Relaxed point defects in CaMg7Si8As16 (P1)

Each is one defect in a periodic cell, named by the atoms that it adds and removes. Nearby atoms may have rearranged, and its site needn't be the most stable one. Unless it was free, the lattice is the bulk crystal's, which may come from another functional.

Si in place of one Mg atom (As32Ca2Mg13Si17, charge +1, atomic moments summing to 0.4 μB), relaxed in r2SCAN:
64
Lattice="9.4951 -8.3851 -0.0197 -0.3441 8.4065 9.5056 -0.396 -8.4235 9.5184" pbc="T T T"
As 2.267 -3.022 1.424
Si 7.358 -5.306 2.08
As 6.044 -7.233 2.344
Si 2.015 -1.105 2.752
As 9.338 -9.507 3.739
As 8.963 -5.133 3.799
Si 4.936 -7.395 4.411
Mg 5.051 -3.236 4.411
As 3.697 -0.979 4.416
As 3.645 -5.461 4.771
Si 8.933 -11.491 5.017
Mg 8.859 -7.349 5.202
As 1.522 -3.219 6.14
As 6.468 -7.484 6.207
As 6.887 -11.391 6.306
As 6.968 -3.036 6.261
Mg 2.544 -0.863 6.75
Si 2.46 -5.29 6.811
Si 2.502 3.145 6.798
As 1.053 -7.156 7.129
As 1.067 1.294 7.2
Si 6.544 -1.024 7.48
Si 6.487 -9.382 7.562
Mg 6.293 -5.277 7.575
Ca 0.073 -3.317 8.623
As 4.422 -1.167 8.552
As 4.041 3.297 8.597
Ca 0.132 5.053 8.635
As 4.335 -9.555 8.7
As 3.927 -5.152 8.739
As 8.249 -9.28 9.111
As 8.296 -0.898 9.079
Si -0.014 -7.377 9.22
Si -0.056 1.09 9.299
As 8.019 -5.462 9.521
As 8.097 -13.92 9.558
Si 3.901 -7.39 9.925
Si 4.01 -3.052 9.937
Mg 3.894 1.04 9.943
Si 3.998 -11.597 9.961
As 1.873 -2.92 10.894
As 1.693 -7.486 10.973
As 1.532 0.983 11.057
Mg 7.083 -9.479 11.407
Mg 7.121 -1.016 11.399
Si 6.9 -5.242 11.538
As 5.747 -11.723 11.551
As 5.71 -3.237 11.57
As 5.561 -7.254 11.763
Mg 1.481 -5.116 12.315
Si 1.57 -1.035 12.275
Mg 1.428 3.247 12.431
As 8.921 -9.557 13.277
As 8.453 -5.121 13.324
Si 4.497 -7.418 13.914
As 3.314 -0.937 13.904
Mg 4.619 -3.219 13.953
As 3.241 -5.475 14.247
Si 8.622 -11.544 14.534
Mg 8.467 -7.376 14.674
As 6.084 -7.51 15.667
As 1.183 -3.208 15.686
Mg 2.212 -0.867 16.25
Mg 6.019 -5.298 17.081
